Relaxed structures: P-3m1 Ta2C(0001) on F-43m BP(111)A

4 cells of Ta2C(0001) on 4 of BP(111)A, with [2-1-10] along [10-1]; the film is strained by +3.2% and +3.2% in the plane and −1.9% along its normal. The learned potential PET-MAD placed the film on the substrate, for up to three pairs of terminations. DFT then relaxed up to 6 Å on each side of the interface, with the rest of the substrate held and the rest of the film rigid, and the same atoms of each slab alone.

The interface (36 B, 12 C, 36 P and 24 Ta atoms), relaxed in r2SCAN+rVV10:
108
Lattice="6.4021 0 0 3.201 5.5444 0 0 0 50.4" pbc="T T F"
B 1.61 0.911 7.281
P 4.811 2.786 7.883
P 0.058 0.032 8.082
P 3.149 0.051 8.101
P 1.617 2.717 8.077
B 4.801 1.017 8.648
B 6.343 3.663 8.645
B 3.273 3.666 8.66
B 1.589 0.945 9.036
P 4.814 0.921 10.677
P 3.205 3.694 10.676
P 6.403 3.687 10.668
P 1.611 0.925 10.866
B 8.004 4.621 11.332
B 3.219 1.847 11.371
B 6.388 1.848 11.377
B 4.801 4.602 11.371
P 3.201 1.848 13.325
P 6.402 1.848 13.325
P 4.802 4.62 13.325
P 8.003 4.62 13.325
B 0 0 13.979
B 3.201 0 13.979
B 1.601 2.772 13.979
B 4.802 2.772 13.979
P 0 0 15.939
P 3.201 0 15.939
P 1.601 2.772 15.939
P 4.802 2.772 15.939
B 1.601 0.924 16.592
B 4.802 0.924 16.592
B 3.201 3.696 16.592
B 6.402 3.696 16.592
P 1.601 0.924 18.552
P 4.802 0.924 18.552
P 3.201 3.696 18.552
P 6.402 3.696 18.552
B 3.201 1.848 19.206
B 6.402 1.848 19.206
B 4.802 4.62 19.206
B 8.003 4.62 19.206
P 3.201 1.848 21.166
P 6.402 1.848 21.166
P 4.802 4.62 21.166
P 8.003 4.62 21.166
B 0 0 21.82
B 3.201 0 21.82
B 1.601 2.772 21.82
B 4.802 2.772 21.82
P 0 0 23.78
P 3.201 0 23.78
P 1.601 2.772 23.78
P 4.802 2.772 23.78
B 1.601 0.924 24.433
B 4.802 0.924 24.433
B 3.201 3.696 24.433
B 6.402 3.696 24.433
P 1.592 0.92 26.388
P 4.809 0.92 26.389
P 3.2 3.705 26.389
P 6.401 3.696 26.435
B 3.2 1.848 26.992
B 6.402 1.829 27.063
B 4.784 4.631 27.063
B 8.018 4.63 27.062
P 3.201 1.849 28.934
P 6.403 1.784 29.057
P 4.746 4.655 29.057
P 8.062 4.656 29.055
B 4.81 2.778 29.571
B 7.994 2.78 29.57
B 6.404 5.534 29.57
Ta 1.554 0.898 31.14
Ta 4.848 0.895 31.15
Ta 6.403 3.698 31.242
Ta 3.198 3.752 31.15
C 3.201 1.849 32.352
C 6.402 1.847 32.408
C 4.801 4.622 32.408
C 8.001 4.62 32.41
Ta 0 0.001 33.556
Ta 3.202 0.002 33.583
Ta 1.602 2.773 33.583
Ta 4.801 2.772 33.585
Ta 1.597 0.923 36.007
Ta 4.798 0.923 36.007
Ta 3.198 3.695 36.007
Ta 6.399 3.695 36.007
C 3.198 1.847 37.218
C 6.399 1.847 37.218
C 4.798 4.619 37.218
C 7.999 4.619 37.218
Ta 4.798 2.771 38.429
Ta 7.999 2.771 38.429
Ta 6.399 5.543 38.429
Ta 9.6 5.543 38.429
Ta 1.601 0.927 40.846
Ta 4.803 0.927 40.846
Ta 3.202 3.699 40.846
Ta 6.403 3.699 40.846
C 3.201 1.851 42.026
C 6.402 1.851 42.026
C 4.802 4.623 42.026
C 8.003 4.623 42.026
Ta 3.198 0.002 43.222
Ta 6.399 0.002 43.222
Ta 4.798 2.774 43.222
Ta 7.999 2.774 43.222

The strained slab of P-3m1 Ta2C(0001) alone (12 C and 24 Ta atoms), relaxed in r2SCAN+rVV10:
36
Lattice="6.4021 0 0 3.201 5.5444 0 0 0 25.6" pbc="T T F"
Ta 1.601 0.928 6.762
Ta 4.802 0.928 6.762
Ta 3.201 3.701 6.762
Ta 6.402 3.7 6.762
C 3.2 1.851 7.931
C 6.401 1.851 7.931
C 4.8 4.623 7.931
C 8.001 4.623 7.931
Ta 3.2 0.004 9.15
Ta 6.401 0.003 9.15
Ta 4.801 2.776 9.149
Ta 8.002 2.776 9.15
Ta 1.593 0.924 11.589
Ta 4.794 0.924 11.589
Ta 3.194 3.696 11.589
Ta 6.395 3.696 11.589
C 3.193 1.848 12.8
C 6.394 1.848 12.8
C 4.794 4.62 12.8
C 7.995 4.62 12.8
Ta 4.794 2.772 14.011
Ta 7.995 2.772 14.011
Ta 6.394 5.544 14.011
Ta 9.595 5.544 14.011
Ta 1.597 0.928 16.428
Ta 4.798 0.928 16.428
Ta 3.198 3.7 16.428
Ta 6.399 3.7 16.428
C 3.197 1.852 17.608
C 6.398 1.852 17.608
C 4.798 4.624 17.608
C 7.999 4.624 17.608
Ta 3.193 0.003 18.805
Ta 6.394 0.003 18.805
Ta 4.794 2.775 18.805
Ta 7.995 2.775 18.805
